Relaxed structures from a DFT study of the reaction Al(CH3)3* → Al(CH3)2* + CH3* on Al/Ni-terminated NiAl(110) precovered with 22.4 Ni per nm²

They can include metastable forms and reference structures, such as a clean host or a free molecule. Learned potentials proposed many of the starting structures, and made any amorphous part.

A slab (Al32Ni53, net moment 3.3 μB), relaxed in rev-vdW-DF2 with the first 32 atoms held:
85
Lattice="9.9787 0 0 -3.3262 9.408 0 0 0 25" pbc="T T F"
Ni 0 0 6
Al 2.495 0 6
Ni 4.989 0 6
Al 7.484 0 6
Al -0.832 2.352 6
Ni 1.663 2.352 6
Al 4.158 2.352 6
Ni 6.652 2.352 6
Ni -1.663 4.704 6
Al 0.832 4.704 6
Ni 3.326 4.704 6
Al 5.821 4.704 6
Al -2.495 7.056 6
Ni 0 7.056 6
Al 2.495 7.056 6
Ni 4.989 7.056 6
Al 0.832 1.176 8.037
Ni 3.326 1.176 8.037
Al 5.821 1.176 8.037
Ni 8.316 1.176 8.037
Ni 0 3.528 8.037
Al 2.495 3.528 8.037
Ni 4.989 3.528 8.037
Al 7.484 3.528 8.037
Al -0.832 5.88 8.037
Ni 1.663 5.88 8.037
Al 4.158 5.88 8.037
Ni 6.653 5.88 8.037
Ni -1.663 8.232 8.037
Al 0.832 8.232 8.037
Ni 3.326 8.232 8.037
Al 5.821 8.232 8.037
Ni 0 0.001 10.002
Al 4.16 2.384 10.007
Ni 6.654 2.351 10.002
Al 5.792 4.691 10.007
Al -2.465 7.067 10.008
Al -0.832 9.376 10.008
Al 7.495 0.014 10.065
Al 9.138 2.337 10.065
Ni 1.686 2.404 10.084
Ni -1.62 4.742 10.084
Al 0.848 4.725 10.112
Al 2.48 7.033 10.112
Ni 4.948 7.017 10.084
Ni 1.642 9.355 10.084
Ni 3.318 4.71 10.239
Ni 0.01 7.049 10.238
Ni 3.328 1.177 11.841
Ni 6.652 5.878 11.841
Al 0.851 1.167 11.979
Al 5.805 1.183 11.978
Ni -0.016 3.501 12.006
Ni 4.997 3.522 11.997
Al 7.472 3.541 11.978
Ni -1.667 8.235 11.998
Al 5.836 8.217 11.978
Ni 3.346 8.256 12.006
Ni 1.664 5.88 12.137
Ni 8.317 1.175 12.235
Al 2.507 3.471 12.465
Al -0.889 5.87 12.466
Al 4.216 5.887 12.466
Al 0.822 8.29 12.467
Ni 6.468 2.482 13.881
Ni -3.137 9.274 13.881
Ni 2.306 0.718 13.961
Ni 4.35 1.631 13.961
Ni 6.565 4.763 13.961
Ni 6.744 6.994 13.961
Ni 6.248 0.238 14.097
Ni 0.408 2.111 14.096
Ni 8.511 3.438 14.097
Ni 4.798 8.32 14.097
Ni 0.598 4.37 14.166
Ni 2.732 7.387 14.166
Ni 4.53 3.853 14.339
Ni 2.678 5.163 14.313
Ni 0.654 6.593 14.314
Ni -1.199 7.903 14.338
Ni 8.318 1.175 14.7
Ni 2.456 2.895 14.821
Ni -1.411 5.63 14.822
Ni 4.742 6.127 14.821
Ni 0.874 8.862 14.822
